Relaxed structures from a DFT study of one Rh atom on free-standing pristine monolayer h-BN, at 6% biaxial tension

They can include metastable forms and reference structures, such as a clean host or a free molecule. Learned potentials proposed many of the starting structures, and made any amorphous part.

A slab (B36N36Rh, net moment 3 μB), relaxed in r2SCAN+rVV10:
73
Lattice="15.8962 0 0 -7.9481 13.7665 0 0 0 14" pbc="T T F"
N 14.533 0.786 6.033
N 1.338 0.76 6.105
N 3.974 0.767 6.113
N 6.615 0.769 6.113
N 9.258 0.77 6.112
N 11.899 0.773 6.105
B 2.65 1.532 6.115
B 5.292 1.534 6.113
B 7.936 1.535 6.112
B 10.577 1.537 6.109
B 13.201 1.556 6.088
N -0.007 3.093 6.13
N 2.642 3.066 6.121
N 5.289 3.064 6.115
N 7.936 3.065 6.113
N 10.582 3.067 6.109
N 13.228 3.074 6.103
B -1.329 3.841 6.113
B 1.314 3.839 6.123
B 3.963 3.829 6.117
B 6.612 3.83 6.114
B 9.259 3.831 6.111
B 11.905 3.837 6.107
N -1.336 5.366 6.113
N 1.316 5.367 6.118
N 3.964 5.36 6.117
N 6.612 5.359 6.115
N 9.261 5.359 6.112
N 11.909 5.362 6.111
B -2.66 6.127 6.111
B -0.009 6.128 6.115
B 2.64 6.126 6.116
B 5.288 6.124 6.116
B 7.936 6.124 6.113
B 10.586 6.125 6.111
N -2.659 7.654 6.111
N -0.01 7.655 6.115
N 2.638 7.654 6.117
N 5.287 7.652 6.117
N 7.938 7.652 6.114
N 10.589 7.651 6.111
B -3.982 8.416 6.11
B -1.334 8.418 6.112
B 1.314 8.418 6.115
B 3.962 8.416 6.117
B 6.613 8.418 6.116
B 9.265 8.414 6.111
N -3.979 9.943 6.109
N -1.333 9.946 6.112
N 1.313 9.946 6.115
N 3.958 9.942 6.119
N 6.613 9.944 6.119
N 9.27 9.939 6.11
B -5.301 10.705 6.106
B -2.656 10.71 6.11
B -0.01 10.711 6.113
B 2.636 10.709 6.117
B 5.281 10.708 6.124
B 7.946 10.703 6.109
N -5.295 12.233 6.103
N -2.654 12.239 6.11
N -0.01 12.241 6.113
N 2.633 12.239 6.115
N 5.267 12.225 6.135
N 7.959 12.223 6.097
B -6.615 12.994 6.101
B -3.975 13.003 6.108
B -1.332 13.006 6.111
B 1.312 13.005 6.112
B 3.958 12.996 6.117
B -0.003 1.555 6.195
B 6.604 12.991 6.197
Rh 15.233 0.402 7.967

A slab (B36N36Rh, net moment 3 μB), relaxed in r2SCAN+rVV10:
73
Lattice="15.8962 0 0 -7.9481 13.7665 0 0 0 14" pbc="T T F"
N 7.946 12.215 6.031
N 1.328 0.802 6.101
N 3.976 0.778 6.12
N 6.623 0.775 6.117
N 9.271 0.775 6.117
N 11.918 0.777 6.12
N 14.566 0.802 6.103
B 5.297 1.54 6.116
B 7.947 1.54 6.115
B 10.596 1.54 6.116
B -0.001 1.563 6.101
B 2.652 1.552 6.111
B 13.242 1.551 6.112
N -0.001 3.087 6.103
N 2.651 3.08 6.11
N 5.298 3.071 6.114
N 7.947 3.069 6.114
N 10.596 3.071 6.114
N 13.243 3.08 6.111
B -1.328 3.845 6.107
B 1.325 3.845 6.106
B 3.974 3.839 6.111
B 6.622 3.833 6.113
B 9.272 3.833 6.113
B 11.919 3.839 6.112
N -1.327 5.371 6.11
N 1.324 5.371 6.109
N 3.973 5.367 6.111
N 6.622 5.363 6.112
N 9.272 5.363 6.112
N 11.92 5.367 6.112
B -2.651 6.132 6.111
B -0.001 6.134 6.109
B 2.649 6.132 6.11
B 5.297 6.127 6.111
B 7.947 6.125 6.11
B 10.597 6.127 6.111
N -2.65 7.66 6.112
N -0.001 7.661 6.112
N 2.647 7.66 6.111
N 5.295 7.655 6.111
N 7.947 7.653 6.108
N 10.598 7.655 6.111
B -3.973 8.422 6.111
B -1.325 8.425 6.112
B 1.323 8.425 6.112
B 3.97 8.422 6.111
B 6.619 8.414 6.107
B 9.275 8.414 6.108
N -3.97 9.949 6.113
N 3.967 9.949 6.113
N 6.618 9.94 6.103
N 9.275 9.941 6.104
N -1.324 9.952 6.115
N 1.321 9.952 6.114
B -5.288 10.718 6.115
B -2.646 10.717 6.115
B -0.001 10.718 6.115
B 2.643 10.717 6.115
B 5.285 10.717 6.114
B 7.947 10.677 6.087
N -5.274 12.237 6.132
N -2.643 12.246 6.118
N -0.001 12.247 6.116
N 2.64 12.246 6.118
N 5.272 12.237 6.131
B -3.967 13.008 6.123
B -1.323 13.012 6.116
B 1.321 13.012 6.116
B 3.965 13.008 6.123
B -6.606 13.011 6.197
B 6.602 13.009 6.195
Rh 7.944 13.003 7.969

A slab (B36N36Rh, net moment 3 μB), relaxed in r2SCAN+rVV10:
73
Lattice="15.8962 0 0 -7.9481 13.7665 0 0 0 14" pbc="T T F"
N -0.038 3.059 6.031
N 1.335 0.734 6.105
N 3.979 0.741 6.102
N 6.62 0.746 6.108
N 9.263 0.748 6.11
N 11.905 0.746 6.111
N 14.538 0.732 6.128
B 2.659 1.504 6.1
B 5.299 1.511 6.105
B 7.941 1.513 6.109
B 10.584 1.512 6.109
B 13.229 1.503 6.112
N 2.666 3.035 6.098
N 5.3 3.041 6.109
N 7.941 3.043 6.11
N 10.583 3.044 6.109
N 13.223 3.046 6.102
B -1.371 3.829 6.087
B 3.976 3.806 6.109
B 6.618 3.808 6.11
B 9.261 3.809 6.109
B 11.902 3.81 6.106
N -1.344 5.348 6.104
N 3.967 5.34 6.118
N 6.615 5.338 6.113
N 9.261 5.339 6.11
N 11.907 5.341 6.107
N 1.318 5.365 6.133
B -2.666 6.111 6.107
B -0.004 6.113 6.115
B 2.639 6.112 6.123
B 5.288 6.103 6.115
B 7.937 6.104 6.112
B 10.584 6.105 6.109
N -2.662 7.636 6.11
N -0.011 7.639 6.113
N 2.642 7.64 6.117
N 5.289 7.634 6.116
N 7.938 7.633 6.113
N 10.586 7.634 6.111
B -3.986 8.399 6.11
B -1.335 8.4 6.11
B 1.316 8.402 6.115
B 3.965 8.4 6.115
B 6.613 8.398 6.114
B 9.261 8.398 6.112
N -3.982 9.925 6.111
N -1.334 9.927 6.111
N 1.315 9.929 6.114
N 3.963 9.927 6.115
N 6.613 9.926 6.116
N 9.263 9.926 6.114
B -5.306 10.689 6.112
B -2.657 10.69 6.11
B -0.009 10.692 6.111
B 2.639 10.692 6.113
B 5.287 10.69 6.115
B 7.938 10.692 6.116
N -5.302 12.214 6.111
N -2.654 12.217 6.109
N -0.008 12.22 6.11
N 2.637 12.22 6.113
N 5.283 12.215 6.116
N 7.938 12.218 6.119
B -6.626 12.978 6.113
B -3.976 12.98 6.106
B -1.331 12.984 6.108
B 1.315 12.985 6.111
B 3.961 12.982 6.113
B 6.605 12.981 6.121
B -0.023 1.499 6.193
B 1.323 3.824 6.197
Rh 0.636 2.66 7.969

A slab (B36N36Rh, net moment 3 μB), relaxed in r2SCAN+rVV10:
73
Lattice="15.8962 0 0 -7.9481 13.7665 0 0 0 14" pbc="T T F"
N 1.314 0.728 6.032
N 3.989 0.749 6.133
N 14.535 0.749 6.13
N 6.621 0.758 6.118
N 9.262 0.759 6.116
N 11.904 0.758 6.117
B 5.297 1.52 6.123
B 7.94 1.524 6.116
B 10.584 1.524 6.116
B 13.228 1.52 6.122
N -0.014 3.08 6.103
N 2.644 3.081 6.099
N 5.292 3.056 6.119
N 7.939 3.054 6.116
N 10.586 3.054 6.116
N 13.234 3.056 6.12
B -1.338 3.83 6.113
B 1.315 3.841 6.1
B 3.967 3.83 6.11
B 6.613 3.819 6.116
B 9.263 3.818 6.115
B 11.912 3.819 6.116
N 9.263 5.348 6.114
N 11.911 5.35 6.114
N -1.338 5.359 6.111
N 1.315 5.366 6.102
N 3.967 5.359 6.11
N 6.614 5.35 6.114
B -2.661 6.117 6.112
B -0.012 6.124 6.107
B 2.641 6.124 6.106
B 5.29 6.118 6.111
B 7.938 6.112 6.113
B 10.587 6.112 6.113
N -2.66 7.645 6.112
N -0.011 7.65 6.109
N 5.289 7.646 6.111
N 7.938 7.641 6.111
N 10.587 7.641 6.112
N 2.64 7.65 6.109
B -3.984 8.406 6.111
B -1.336 8.411 6.111
B 1.314 8.413 6.109
B 3.964 8.411 6.11
B 6.613 8.406 6.111
B 9.263 8.404 6.11
N -3.982 9.933 6.111
N -1.334 9.938 6.112
N 1.314 9.94 6.111
N 3.963 9.938 6.111
N 6.611 9.933 6.11
N 9.263 9.932 6.108
B -5.306 10.693 6.108
B -2.657 10.701 6.111
B -0.01 10.704 6.112
B 2.638 10.703 6.112
B 5.286 10.701 6.11
B 7.934 10.693 6.107
N -5.305 12.219 6.104
N -2.654 12.228 6.114
N -0.008 12.231 6.114
N 2.637 12.231 6.114
N 5.282 12.227 6.113
N 7.934 12.219 6.103
B -6.634 12.955 6.087
B -3.972 12.997 6.115
B -1.33 12.996 6.115
B 1.314 12.997 6.114
B 3.959 12.996 6.115
B 6.6 12.996 6.114
B -0.03 1.522 6.195
B 2.658 1.523 6.197
Rh 1.309 1.516 7.968

A slab (B36N36Rh, net moment 3 μB), relaxed in r2SCAN+rVV10:
73
Lattice="15.8962 0 0 -7.9481 13.7665 0 0 0 14" pbc="T T F"
N 9.245 0.739 6.435
N 11.851 0.698 6.434
N 6.627 0.767 6.446
B 7.949 1.52 6.436
B 10.57 1.489 6.44
N 7.975 3.044 6.433
N 5.352 3.094 6.434
B 6.662 3.825 6.425
B 9.3 3.794 6.441
B 4.061 3.933 6.417
N 6.653 5.347 6.414
N 9.296 5.318 6.436
N 4.023 5.429 6.391
N 1.375 5.487 6.421
B 5.329 6.133 6.4
B 7.967 6.082 6.422
B 10.614 6.074 6.445
B 0.005 6.177 6.444
B 2.689 6.197 6.397
N -2.666 7.645 6.443
N 5.291 7.628 6.402
N 7.948 7.594 6.417
N 10.6 7.602 6.437
N -0.024 7.681 6.429
N 2.64 7.683 6.402
B 6.602 8.341 6.405
B 9.267 8.342 6.427
B -3.992 8.385 6.441
B -1.358 8.426 6.438
B 1.297 8.431 6.416
B 3.951 8.396 6.401
N 6.559 9.827 6.397
N -4.006 9.917 6.446
N 1.272 9.94 6.42
N 3.908 9.886 6.401
N 9.243 9.853 6.428
N -1.373 9.951 6.441
B 7.872 10.527 6.406
B -5.333 10.641 6.446
B 5.211 10.595 6.389
B -0.053 10.709 6.435
B 2.587 10.677 6.411
N 7.824 12.004 6.389
N 5.155 12.077 6.377
N -0.054 12.23 6.44
N 2.571 12.193 6.416
B 6.423 12.805 6.387
B 3.881 12.926 6.408
B 1.269 12.982 6.43
N 14.328 0.478 6.498
B 13.199 1.416 6.494
B 5.335 1.556 6.468
N 10.618 3.021 6.454
N 13.294 3.014 6.531
N 2.776 3.253 6.49
B 11.96 3.778 6.481
B 1.447 4.03 6.534
N 11.943 5.321 6.462
N -1.32 5.39 6.473
B -2.652 6.118 6.455
B -2.698 10.711 6.455
N -5.36 12.182 6.501
N -2.705 12.25 6.478
B -4.013 13.039 6.536
B -1.363 13.01 6.457
N 4.021 0.819 6.568
B -1.293 3.878 6.575
B -6.761 12.666 6.619
N 0.122 3.335 6.742
B 2.859 1.771 6.841
B 0.531 2.11 7.304
Rh 0.086 0.257 7.623
N 1.71 1.444 7.592

A slab (B36N36Rh, net moment 3 μB), relaxed in r2SCAN+rVV10:
73
Lattice="15.8962 0 0 -7.9481 13.7665 0 0 0 14" pbc="T T F"
Rh 0.653 0.397 6.031
B -0.017 1.55 7.806
B -6.625 12.986 7.8
N 3.976 0.768 7.893
N 6.617 0.766 7.886
N 9.26 0.764 7.886
N 11.902 0.762 7.885
N 14.537 0.755 7.891
B 5.298 1.532 7.89
B 7.939 1.531 7.886
B 10.583 1.53 7.885
B 13.225 1.528 7.883
B 2.674 1.551 7.911
N -0.014 3.088 7.869
N 2.647 3.07 7.896
N 5.293 3.063 7.889
N 7.939 3.06 7.886
N 10.585 3.059 7.883
N 13.233 3.061 7.877
B -1.336 3.834 7.876
B 1.308 3.836 7.885
B 3.97 3.833 7.891
B 6.616 3.827 7.888
B 9.263 3.825 7.885
B 11.912 3.824 7.881
N -1.338 5.362 7.881
N 1.315 5.362 7.886
N 3.966 5.358 7.888
N 6.614 5.355 7.886
N 9.263 5.354 7.884
N 11.911 5.355 7.881
B -2.661 6.122 7.882
B -0.013 6.124 7.884
B 2.639 6.122 7.888
B 5.289 6.12 7.888
B 7.939 6.12 7.885
B 10.587 6.119 7.883
N -2.66 7.649 7.882
N 2.637 7.649 7.887
N 5.286 7.647 7.887
N 7.936 7.647 7.885
N 10.587 7.647 7.881
N -0.011 7.651 7.884
B -3.983 8.411 7.882
B -1.336 8.414 7.883
B 1.312 8.414 7.886
B 3.961 8.411 7.888
B 6.61 8.41 7.887
B 9.262 8.413 7.882
N -3.979 9.937 7.88
N -1.334 9.942 7.883
N 1.312 9.942 7.886
N 3.958 9.939 7.889
N 6.605 9.934 7.889
N 9.262 9.939 7.879
B -5.302 10.703 7.874
B -2.657 10.704 7.882
B -0.012 10.706 7.886
B 2.634 10.705 7.888
B 5.28 10.701 7.892
B 7.929 10.698 7.89
N -5.289 12.221 7.863
N -2.654 12.235 7.884
N -0.011 12.236 7.886
N 2.632 12.235 7.888
N 5.273 12.229 7.895
N 7.916 12.218 7.901
B -3.979 12.991 7.881
B -1.333 13.001 7.886
B 1.311 13.001 7.887
B 3.954 12.998 7.89
B 6.594 12.989 7.897
N 1.341 0.782 7.969
